Relaxed structures from a DFT study of Ru(CO)3 adsorbed on Al-terminated RuAl(100)

They can include metastable forms and reference structures, such as a clean host or a free molecule. Learned potentials proposed many of the starting structures, and made any amorphous part.

A slab (Al48C3O3Ru37), relaxed in rev-vdW-DF2 with the first 48 atoms held:
91
Lattice="10.7907 0 0 -4.1503 9.9606 0 0 0 25" pbc="T T F"
Al 0 0 6
Al 4.15 0.83 6
Al 8.3 1.66 6
Al 1.66 2.49 6
Al 5.81 3.32 6
Al -0.83 4.15 6
Al 3.32 4.98 6
Al 7.471 5.81 6
Al 0.83 6.64 6
Al 4.98 7.471 6
Al -1.66 8.3 6
Al 2.49 9.131 6
Ru 2.075 0.415 7.496
Ru 6.225 1.245 7.496
Ru -0.415 2.075 7.496
Ru 3.735 2.905 7.496
Ru 7.886 3.735 7.496
Ru 1.245 4.565 7.496
Ru 5.395 5.395 7.496
Ru -1.245 6.225 7.496
Ru 2.905 7.056 7.496
Ru 7.055 7.886 7.496
Ru 0.415 8.716 7.496
Ru 4.565 9.546 7.496
Al 0 0 8.993
Al 4.15 0.83 8.993
Al 8.3 1.66 8.993
Al 1.66 2.49 8.993
Al 5.81 3.32 8.993
Al -0.83 4.15 8.993
Al 3.32 4.98 8.993
Al 7.471 5.81 8.993
Al 0.83 6.64 8.993
Al 4.98 7.471 8.993
Al -1.66 8.3 8.993
Al 2.49 9.131 8.993
Ru 2.075 0.415 10.489
Ru 6.225 1.245 10.489
Ru -0.415 2.075 10.489
Ru 3.735 2.905 10.489
Ru 7.886 3.735 10.489
Ru 1.245 4.565 10.489
Ru 5.395 5.395 10.489
Ru -1.245 6.225 10.489
Ru 2.905 7.056 10.489
Ru 7.055 7.886 10.489
Ru 0.415 8.716 10.489
Ru 4.565 9.546 10.489
Al 10.787 0.005 11.979
Al 4.156 0.825 11.972
Al 8.302 1.677 11.979
Al 1.653 2.494 11.972
Al 5.817 3.317 11.972
Al -0.831 4.133 11.98
Al 3.315 4.985 11.971
Al 7.476 5.803 11.979
Al 0.845 6.648 11.979
Al 4.971 7.473 11.978
Al -1.654 8.299 11.979
Al 2.474 9.124 11.98
Ru 2.075 0.414 13.494
Ru 6.22 1.251 13.532
Ru 3.736 2.906 13.524
Ru 1.252 4.563 13.531
Ru 5.398 5.4 13.487
Ru -1.237 6.222 13.495
Ru 7.051 7.881 13.472
Ru 4.559 9.552 13.495
Ru -0.411 2.051 13.564
Ru 7.883 3.755 13.563
Ru 2.924 7.061 13.562
Ru 0.391 8.71 13.564
Al 4.132 0.826 14.799
Al 8.299 1.65 14.803
Al 1.664 2.472 14.798
Al 5.805 3.345 14.798
Al -0.827 4.159 14.799
Al 3.345 4.986 14.797
Al 0.822 6.636 14.803
Al 2.496 9.137 14.798
Al 7.47 5.849 14.89
Al 5.015 7.484 14.892
Al -1.708 8.291 14.885
Al 6.651 9.914 14.884
Ru 7.053 7.881 16.541
C 6.152 6.4 17.332
C -2.035 7.833 17.419
C 6.233 9.38 17.404
O 5.607 5.527 17.883
O 9.849 0.232 18.05
O -1.084 7.737 18.087

A slab (Al48C3O3Ru37), relaxed in rev-vdW-DF2 with the first 48 atoms held:
91
Lattice="10.7907 0 0 -4.1503 9.9606 0 0 0 25" pbc="T T F"
Al 0 0 6
Al 4.15 0.83 6
Al 8.3 1.66 6
Al 1.66 2.49 6
Al 5.81 3.32 6
Al -0.83 4.15 6
Al 3.32 4.98 6
Al 7.471 5.81 6
Al 0.83 6.64 6
Al 4.98 7.471 6
Al -1.66 8.3 6
Al 2.49 9.131 6
Ru 2.075 0.415 7.496
Ru 6.225 1.245 7.496
Ru -0.415 2.075 7.496
Ru 3.735 2.905 7.496
Ru 7.886 3.735 7.496
Ru 1.245 4.565 7.496
Ru 5.395 5.395 7.496
Ru -1.245 6.225 7.496
Ru 2.905 7.056 7.496
Ru 7.055 7.886 7.496
Ru 0.415 8.716 7.496
Ru 4.565 9.546 7.496
Al 0 0 8.993
Al 4.15 0.83 8.993
Al 8.3 1.66 8.993
Al 1.66 2.49 8.993
Al 5.81 3.32 8.993
Al -0.83 4.15 8.993
Al 3.32 4.98 8.993
Al 7.471 5.81 8.993
Al 0.83 6.64 8.993
Al 4.98 7.471 8.993
Al -1.66 8.3 8.993
Al 2.49 9.131 8.993
Ru 2.075 0.415 10.489
Ru 6.225 1.245 10.489
Ru -0.415 2.075 10.489
Ru 3.735 2.905 10.489
Ru 7.886 3.735 10.489
Ru 1.245 4.565 10.489
Ru 5.395 5.395 10.489
Ru -1.245 6.225 10.489
Ru 2.905 7.056 10.489
Ru 7.055 7.886 10.489
Ru 0.415 8.716 10.489
Ru 4.565 9.546 10.489
Al 4.149 0.813 11.98
Al 8.295 1.665 11.972
Al 1.666 2.483 11.979
Al 5.825 3.328 11.979
Al -0.839 4.152 11.978
Al 3.326 4.979 11.979
Al 7.455 5.804 11.979
Al 0.827 6.646 11.979
Al 4.987 7.465 11.972
Al -1.659 8.317 11.979
Al 2.483 9.134 11.972
Al -4.143 9.957 11.972
Ru 6.232 1.242 13.531
Ru -0.412 2.079 13.49
Ru 3.744 2.902 13.496
Ru 1.24 4.563 13.472
Ru -1.25 6.229 13.493
Ru 2.906 7.053 13.494
Ru 7.051 7.891 13.533
Ru 4.566 9.546 13.524
Ru 2.072 0.436 13.565
Ru 7.905 3.741 13.559
Ru 5.372 5.39 13.564
Ru 0.418 8.692 13.563
Al -0.004 0.024 14.801
Al 4.154 0.838 14.8
Al 8.325 1.666 14.797
Al 5.804 3.316 14.802
Al 7.478 5.817 14.799
Al 4.963 7.466 14.8
Al -1.661 8.289 14.803
Al 2.494 9.111 14.798
Al 1.661 2.533 14.885
Al -0.796 4.16 14.896
Al 3.273 4.969 14.886
Al 0.842 6.597 14.884
Ru 1.244 4.564 16.54
C 0.644 2.944 17.349
C 2.915 4.83 17.443
C 0.16 5.905 17.361
O 0.237 2.014 17.925
O -0.526 6.64 17.953
O 3.838 4.963 18.143
